Relaxed structures: Fm-3m Al(110) on P213 PtAl(110)

3 cells of Al(110) on 1 of PtAl(110), with [1-1-2] along [001]; the film is strained by −0.1% and −0.1% in the plane and +0.3% along its normal. The learned potential PET-MAD placed the film on the substrate, for up to three pairs of terminations. DFT then relaxed up to 6 Å on each side of the interface, with the rest of the substrate held and the rest of the film rigid, and the same atoms of each slab alone.

The interface (Al43Pt16), relaxed in r2SCAN+rVV10:
59
Lattice="4.8691 0 0 0 6.886 0 0 0 38.4" pbc="T T F"
Al 0.176 1.624 6.509
Al 2.868 6.818 6.829
Pt 0.451 6.193 7.298
Al 1.899 4.099 7.43
Pt 4.299 3.482 7.868
Pt 1.957 1.753 8.389
Al 4.382 1.108 9.134
Pt 2.902 5.826 9.141
Al 0.438 5.159 9.743
Al 2.92 3.44 10.138
Al 1.956 0.656 10.819
Pt 0.471 2.801 10.803
Pt 4.403 0.01 11.474
Pt 1.972 5.165 11.869
Pt 2.897 2.376 12.523
Al 4.411 4.516 12.523
Al 0.458 1.722 13.171
Al 2.893 0 13.596
Al 1.966 4.089 14.238
Pt 0.459 6.24 14.25
Pt 4.396 3.434 14.898
Pt 1.956 1.716 15.328
Al 4.393 1.074 15.961
Pt 2.898 5.814 15.956
Al 0.448 5.156 16.596
Al 2.875 3.424 17.043
Al 1.973 0.673 17.721
Pt 0.432 2.77 17.716
Pt 4.4 6.882 18.368
Pt 1.968 5.21 18.674
Al 4.398 4.51 19.346
Pt 2.867 2.336 19.582
Al 0.437 1.683 20.137
Al 3.133 6.755 20.573
Al 1.798 4.327 20.926
Al 2.697 2.108 22.12
Al 4.281 4.449 22.139
Al 0.915 6.763 22.159
Al 0.248 2.193 23.435
Al 3.419 6.778 23.477
Al 1.873 4.474 23.556
Al 2.681 2.192 24.929
Al 4.315 4.507 24.927
Al 1.025 6.804 24.915
Al 0.247 2.213 26.318
Al 1.87 4.509 26.318
Al 3.493 6.804 26.318
Al 2.681 2.212 27.756
Al 4.304 4.508 27.756
Al 1.058 6.803 27.756
Al 0.248 2.212 29.131
Al 1.871 4.507 29.131
Al 3.494 6.803 29.131
Al 2.678 2.206 30.596
Al 4.301 4.501 30.596
Al 1.055 6.797 30.596
Al 0.243 2.206 31.915
Al 1.866 4.501 31.915
Al 3.489 6.796 31.915

The strained slab of Fm-3m Al(110) alone (Al27), relaxed in r2SCAN+rVV10:
27
Lattice="4.8691 0 0 0 6.886 0 0 0 25.6" pbc="T T F"
Al 0.212 2.225 7.163
Al 1.835 4.52 7.163
Al 3.459 6.816 7.163
Al 2.647 2.225 8.534
Al 4.27 4.52 8.534
Al 1.024 6.816 8.534
Al 0.212 2.225 9.954
Al 1.835 4.52 9.954
Al 3.458 6.816 9.954
Al 2.647 2.225 11.345
Al 4.27 4.521 11.345
Al 1.024 6.816 11.345
Al 0.213 2.226 12.794
Al 1.836 4.521 12.794
Al 3.459 6.816 12.794
Al 2.647 2.225 14.232
Al 4.27 4.52 14.232
Al 1.024 6.816 14.232
Al 0.213 2.224 15.607
Al 1.836 4.52 15.607
Al 3.459 6.815 15.607
Al 2.644 2.219 17.073
Al 4.267 4.514 17.073
Al 1.021 6.809 17.073
Al 0.209 2.218 18.391
Al 1.832 4.513 18.391
Al 3.455 6.809 18.391

The interface (Al43Pt16), relaxed in r2SCAN+rVV10:
59
Lattice="4.8691 0 0 0 6.886 0 0 0 40.32" pbc="T T F"
Pt 2.029 5.032 7.394
Al 4.446 4.476 7.825
Pt 2.906 2.414 7.943
Al 0.444 1.681 8.392
Al 2.919 0.04 8.734
Pt 0.426 6.256 9.464
Al 1.976 4.077 9.622
Pt 4.441 3.443 10.257
Pt 1.951 1.698 10.62
Al 4.391 1.06 11.236
Pt 2.896 5.829 11.223
Al 0.472 5.186 11.907
Al 2.895 3.44 12.329
Al 1.976 0.648 12.974
Pt 0.463 2.789 12.974
Pt 4.407 0 13.628
Pt 1.972 5.165 14.041
Pt 2.897 2.376 14.695
Al 4.411 4.516 14.695
Al 0.449 1.715 15.328
Al 2.901 6.866 15.765
Al 1.977 4.104 16.414
Pt 0.457 6.227 16.444
Pt 4.412 3.428 17.069
Pt 1.971 1.731 17.422
Al 4.384 1.06 18.129
Pt 2.925 5.755 18.189
Al 0.503 5.095 18.867
Al 2.845 3.456 19.219
Al 1.92 0.632 19.629
Pt 0.439 2.756 19.964
Pt 4.434 6.797 20.649
Al 3.484 2.12 21.674
Al 0.181 4.498 21.683
Al 1.991 6.556 21.966
Al 1.119 2.116 23.073
Al 2.705 4.347 23.188
Al 4.397 6.731 23.24
Al 3.591 2.099 24.531
Al 0.305 4.395 24.512
Al 1.967 6.719 24.597
Al 1.158 2.117 25.944
Al 2.753 4.396 25.956
Al 4.4 6.698 26.004
Al 3.585 2.104 27.372
Al 0.339 4.4 27.372
Al 1.962 6.695 27.372
Al 1.15 2.103 28.81
Al 2.773 4.399 28.81
Al 4.396 6.694 28.81
Al 3.586 2.103 30.184
Al 0.34 4.398 30.184
Al 1.963 6.694 30.184
Al 1.147 2.097 31.65
Al 2.77 4.392 31.65
Al 4.393 6.688 31.65
Al 3.581 2.097 32.969
Al 0.335 4.392 32.969
Al 1.958 6.687 32.969

The interface (Al43Pt16), relaxed in r2SCAN+rVV10:
59
Lattice="4.8691 0 0 0 6.886 0 0 0 40.32" pbc="T T F"
Al 2.973 6.801 7.433
Al 1.927 4.067 7.981
Pt 0.542 6.176 7.957
Pt 4.331 3.518 8.577
Pt 1.967 1.733 8.83
Al 4.431 1.143 9.487
Pt 2.909 5.836 9.742
Al 0.453 5.156 10.295
Al 2.903 3.401 10.667
Al 1.956 0.667 11.314
Pt 0.482 2.771 11.339
Pt 4.402 0.015 11.985
Pt 1.965 5.157 12.415
Pt 2.897 2.376 13.044
Al 4.411 4.516 13.044
Al 0.458 1.722 13.692
Al 2.893 0 14.117
Al 1.976 4.091 14.765
Pt 0.463 6.232 14.765
Pt 4.404 3.445 15.423
Pt 1.957 1.713 15.841
Al 4.392 1.074 16.475
Pt 2.893 5.809 16.495
Al 0.488 5.165 17.141
Al 2.85 3.467 17.529
Al 1.961 0.632 18.199
Pt 0.449 2.805 18.196
Pt 4.414 6.855 18.874
Pt 1.875 5.229 19.505
Pt 2.895 2.403 19.916
Al 4.325 4.486 19.861
Al 0.444 1.789 20.58
Al 2.922 0.171 20.949
Al 2.133 3.889 21.738
Al 0.516 6.122 21.761
Al 4.615 3.644 22.979
Al 1.405 1.415 23.132
Al 3.049 6.022 23.291
Al 3.84 1.462 24.487
Al 2.192 3.706 24.497
Al 0.593 6.016 24.556
Al 4.634 3.737 25.909
Al 1.386 1.45 25.95
Al 3.009 6.031 25.978
Al 3.82 1.452 27.35
Al 2.197 3.747 27.35
Al 0.574 6.043 27.35
Al 1.385 1.453 28.789
Al 4.631 3.748 28.789
Al 3.008 6.043 28.789
Al 3.821 1.453 30.163
Al 2.198 3.749 30.163
Al 0.575 6.044 30.163
Al 1.382 1.459 31.629
Al 4.628 3.755 31.629
Al 3.005 6.05 31.629
Al 3.816 1.46 32.947
Al 2.193 3.755 32.947
Al 0.57 6.05 32.947
